Relaxed structures from a DFT study of the aqueous cleavage of the Ge-O bond of GeH3-OH by H2O2 (keeping its O-O bond); 3 further explicit waters

They can include metastable forms and fragments. Learned potentials proposed many of the starting structures.

The reactants' complex (1 Ge, 12 H and 6 O atoms, singlet), relaxed in B3LYP-D4 in a continuum of water:
19
pbc="F F F"
Ge -2.208 1.45 -1.205
O -0.892 0.395 -0.489
O 2.202 -0.472 -0.664
O 1.756 0.898 -0.755
O -0.569 -0.106 2.165
O 0.012 -1.903 -1.649
O 2.042 -0.86 1.964
H -3.535 0.689 -1.067
H -1.84 1.716 -2.673
H -2.151 2.712 -0.339
H -0.794 -0.482 -0.938
H 2.214 -0.633 0.327
H 0.765 0.812 -0.677
H -0.749 0.123 1.217
H -0.71 0.718 2.655
H 0.871 -1.539 -1.333
H -0.121 -2.714 -1.133
H 1.109 -0.559 2.125
H 2.598 -0.247 2.468

The products' complex (1 Ge, 12 H and 6 O atoms, singlet), relaxed in B3LYP-D4 in a continuum of water:
19
pbc="F F F"
Ge 2.644 0.462 0.704
O -2.499 -0.261 -1.732
O 1.506 -0.582 -1.509
O 1.486 0.649 -0.741
O -0.59 -1.906 -0.525
O -1.051 1.422 -0.087
O -0.961 -0.524 1.898
H 2.48 1.821 1.392
H 4.033 0.22 0.103
H 2.128 -0.727 1.525
H -2.11 0.455 -1.178
H -0.679 -1.556 0.391
H -0.108 -0.433 2.35
H 0.722 -1.089 -1.133
H -1.331 -1.469 -1.005
H -0.127 1.221 -0.379
H -1.105 2.386 -0.008
H -1.032 0.282 1.337
H -3.405 -0.37 -1.405

An intermediate (1 Ge, 12 H and 6 O atoms, singlet), relaxed in B3LYP-D4 in a continuum of water:
19
pbc="F F F"
Ge -0.123 0.314 -1.415
O -1.763 -1.554 -1.505
O 1.124 1.756 -1.169
O 2.322 1.461 -1.934
O 1.859 1.323 1.433
O -1.564 -2.196 1.123
O -0.114 -0.295 2.476
H -0.386 0.393 -2.919
H -1.169 0.905 -0.47
H 0.731 -0.856 -0.93
H -2.664 -1.232 -1.667
H 1.64 1.571 0.501
H 2.217 2.034 -2.714
H -0.742 0.304 2.908
H 1.927 2.163 1.911
H -1.11 -3.038 1.279
H -1.754 -1.84 -0.554
H 0.57 0.299 2.077
H -1.002 -1.512 1.569

An intermediate (1 Ge, 12 H and 6 O atoms, singlet), relaxed in B3LYP-D4 in a continuum of water:
19
pbc="F F F"
Ge -0.315 0.149 -1.424
O -1.596 -1.368 -1.431
O 1.055 1.72 -1.099
O 2.296 1.468 -1.818
O 1.619 1.004 1.342
O -1.372 -2.07 1.041
O -0.265 -0.301 2.368
H -0.404 0.482 -2.923
H -1.157 0.982 -0.437
H 0.789 -0.819 -0.974
H -2.497 -1.071 -1.631
H 1.431 1.344 0.401
H 2.138 1.901 -2.674
H -0.961 0.328 2.626
H 1.802 1.788 1.882
H -0.851 -2.888 1.061
H -1.501 -1.836 0.05
H 0.504 0.249 1.896
H -0.717 -1.061 1.744

A reactant or product on its own (1 Ge, 4 H and 2 O atoms, singlet), relaxed in B3LYP-D4 in a continuum of water:
7
pbc="F F F"
O 0.014 0.26 1.783
O 0.25 0.979 0.543
Ge -0.224 -0.141 -0.864
H 0.914 -0.013 2.039
H -1.703 -0.492 -0.662
H 0.699 -1.364 -0.776
H 0.05 0.772 -2.064
